Trigonal Cs2Rb2CdP2 from first principles

This crystal was derived from Cs2K2CdP2 (R-3m; itself a constructed crystal) by replacing K by Rb.

How was it computed?
r2SCAN: meta-GGA DFT (VASP), gave the structure
HSE06: hybrid DFT (VASP), at the r2SCAN geometry

Computing times, on virtual CPUs of a shared Intel Xeon server
Method | k-points | One run
r2SCAN (VASP) | 5×5×5 | 3.8 min on 1 CPU
SCAN+rVV10 (VASP) | 5×5×5 | 3.4 min on 2 CPUs
SCAN (VASP) | 5×5×5 | 3.7 min on 2 CPUs
HSE06 (VASP) | 3×3×3 | 5.7 min on 2 CPUs
DD-r2SCANH (VASP) | 3×3×3 | 5 min on 2 CPUs
One run is the wall time to compute the 7-atom cell from scratch, at fixed geometry with those k-points, plus any analysis of its bands, orbitals and charges, which differs between methods. One run of DD-r2SCANH (VASP) leaves out the run for its permittivity.

The formation energy's elemental references include orthorhombic P. For the thermal conductivity, force constants were fitted to randomly displaced supercells, with k-meshes of their own, for the phonons' Boltzmann equation with three-phonon, four-phonon and isotope scattering. The crystal is perfect, ordered and at its 0 K volume, and conduction and scattering by electrons are left out. With r2SCAN or PBEsol, half of about 90 measured crystals came within a fifth and nine in ten within a factor of 2, not counting the softest and most anharmonic, for which no value is given. Heat that tunnels between modes is added, by Wigner's formula. Where no program gave Born charges under r2SCAN, PBEsol's were used, which in eleven tests changed a value by up to 4%. A random alloy can conduct several times less than an ordered one, and tens of times less if its masses differ widely. A learned potential lacks long-range dipole forces, and is typically 10 to 25% from DFT.

Where are the atoms?
The crystal is trigonal (R-3m). Its primitive cell in POSCAR format:
Cs2Rb2CdP2
1.0
3.0145 5.2213 0
-3.0145 5.2213 0
0 -3.4809 9.6297
P Rb Cd Cs
2 2 1 2
Direct
0.083 0.083 0.2491
0.917 0.917 0.7509
0.3857 0.3857 0.1572
0.6143 0.6143 0.8428
0 0 0
0.2072 0.2072 0.6215
0.7928 0.7928 0.3785

What does the calculation predict?
Property | r2SCAN | HSE06
Band gap (eV) | 0.94 | 1.27
Formation energy (eV/atom) | −0.451 | n/a
Volume per atom (Å³) | 43.31 | n/a
Mean lattice thermal conductivity at 300 K (W/(m K)) | 0.784 | n/a

In r2SCAN the gap is indirect; the valence edge is mainly P p. The hybrid DD-r2SCANH in the program VASP disagrees on the band gap, giving 1.79 eV. All-electron PBEsol in the program FLEUR disagrees on the band gap, giving 0.60 eV.

What is known of its stability?
At 0 K, r2SCAN finds no imaginary vibration at the zone centre.